Relaxed surfaces of Ti2Al (I4/mcm)

Miller indices refer to the conventional cell with roughly a = 6.3 Å, c = 5.0 Å. A slab's termination, or an adsorbate's site, needn't be the most stable one. Unless it was free, the lattice is the bulk crystal's, which may come from another functional.

A (101) slab (6 Al and 12 Ti atoms, net moment 1.7 μB), relaxed in RPBE:
18
Lattice="5.2262 0 0 1.2551 5.0733 0 0 0 25.5375" pbc="T T F"
Al 0.575 0.426 7.534
Ti 4.444 4.354 7.575
Ti 2.023 2.711 8.315
Ti 4.518 2.191 9.407
Al 5.946 4.56 9.77
Ti 2.071 0.301 9.99
Ti 1.993 2.698 11.364
Al 4.601 3.612 11.766
Ti 4.774 0.87 12.19
Ti 1.913 0.274 13.348
Al 3.342 2.604 13.771
Ti 5.949 3.518 14.173
Ti 4.616 0.842 15.548
Al 1.997 1.657 15.768
Ti 3.424 4.026 16.131
Ti 5.919 3.506 17.223
Al 0.886 0.717 18.004
Ti 3.498 1.863 17.963

A (101) slab with O added as an adsorbate (12 Al, 1 O and 24 Ti atoms, net moment 1.5 μB), relaxed in RPBE with the first 18 atoms held:
37
Lattice="-3.9711 5.0733 0 -6.4814 -5.0733 0 0 0 25.5375" pbc="T T F"
Ti -7.263 -0.72 6.325
Ti -2.037 -0.72 6.325
Al -9.878 0.426 6.284
Al -4.652 0.426 6.284
Ti -4.458 -2.362 7.065
Ti -3.203 2.711 7.065
Ti -7.189 -2.883 8.157
Ti -5.934 2.191 8.157
Al -5.762 -0.514 8.52
Al -4.507 4.56 8.52
Ti -8.381 0.301 8.74
Ti -3.155 0.301 8.74
Ti -4.489 -2.375 10.114
Ti -3.233 2.698 10.114
Al -7.107 -1.461 10.516
Al -1.881 -1.461 10.516
Ti -6.934 -4.203 10.94
Ti -5.679 0.87 10.94
Ti -8.529 0.27 12.115
Ti -3.324 0.291 12.083
Al -8.351 -2.498 12.519
Al -3.144 -2.434 12.533
Ti -5.763 -1.555 12.935
Ti -4.459 3.479 12.9
Ti -5.879 0.841 14.245
Ti -7.065 -4.297 14.282
Al -4.493 -3.389 14.544
Al -3.211 1.62 14.558
Ti -8.345 -1.013 14.758
Ti -3.196 -1.013 14.903
Ti -5.966 -1.64 15.924
Ti -4.469 3.455 16.022
Al -9.579 0.68 16.749
Al -4.669 0.742 16.704
O -2.24 -1.214 16.844
Ti -1.936 0.779 16.775
Ti -7.017 2.064 16.797

A (101) slab with O added as an adsorbate (12 Al, 1 O and 24 Ti atoms, net moment 2.3 μB), relaxed in RPBE with the first 18 atoms held:
37
Lattice="-3.9711 5.0733 0 -6.4814 -5.0733 0 0 0 25.5375" pbc="T T F"
Ti -7.263 -0.72 6.325
Ti -2.037 -0.72 6.325
Al -9.878 0.426 6.284
Al -4.652 0.426 6.284
Ti -4.458 -2.362 7.065
Ti -3.203 2.711 7.065
Ti -7.189 -2.883 8.157
Ti -5.934 2.191 8.157
Al -5.762 -0.514 8.52
Al -4.507 4.56 8.52
Ti -8.381 0.301 8.74
Ti -3.155 0.301 8.74
Ti -4.489 -2.375 10.114
Ti -3.233 2.698 10.114
Al -7.107 -1.461 10.516
Al -1.881 -1.461 10.516
Ti -6.934 -4.203 10.94
Ti -5.679 0.87 10.94
Ti -8.544 0.273 12.096
Ti -3.319 0.267 12.115
Al -8.371 -2.472 12.517
Al -7.095 2.602 12.532
Ti -5.739 -1.616 12.896
Ti -4.502 3.503 12.92
Ti -5.802 0.754 14.215
Ti -7.079 -4.249 14.268
Al -4.46 -3.437 14.521
Al -3.214 1.651 14.53
Ti -8.259 -1.056 14.876
Ti -3.114 -1.048 14.917
Ti -5.826 -1.559 15.945
Ti -4.523 3.501 16.071
Al -5.603 -4.343 16.739
O -2.357 -1.649 16.705
Al -4.361 0.777 16.713
Ti -6.89 1.628 16.705
Ti -1.69 1.916 16.706

A (101) slab (12 Al and 24 Ti atoms, net moment 3.3 μB), relaxed in RPBE with the first 18 atoms held:
36
Lattice="-3.9711 5.0733 0 -6.4814 -5.0733 0 0 0 25.5375" pbc="T T F"
Ti -7.263 -0.72 6.325
Ti -2.037 -0.72 6.325
Al -9.878 0.426 6.284
Al -4.652 0.426 6.284
Ti -4.458 -2.362 7.065
Ti -3.203 2.711 7.065
Ti -7.189 -2.883 8.157
Ti -5.934 2.191 8.157
Al -5.762 -0.514 8.52
Al -4.507 4.56 8.52
Ti -8.381 0.301 8.74
Ti -3.155 0.301 8.74
Ti -4.489 -2.375 10.114
Ti -3.233 2.698 10.114
Al -7.107 -1.461 10.516
Al -1.881 -1.461 10.516
Ti -6.934 -4.203 10.94
Ti -5.679 0.87 10.94
Ti -8.541 0.269 12.095
Ti -3.317 0.271 12.095
Al -8.367 -2.474 12.522
Al -7.114 2.603 12.522
Ti -5.761 -1.554 12.923
Ti -4.504 3.51 12.922
Ti -7.096 -4.238 14.3
Ti -5.843 0.84 14.295
Al -4.492 -3.418 14.516
Al -3.233 1.651 14.517
Ti -3.066 -1.054 14.884
Ti -8.292 -1.049 14.877
Ti -5.797 -1.57 15.97
Ti -4.538 3.499 15.97
Ti -6.962 1.855 16.711
Ti -1.732 1.86 16.713
Al -5.6 -4.362 16.755
Al -4.349 0.717 16.751
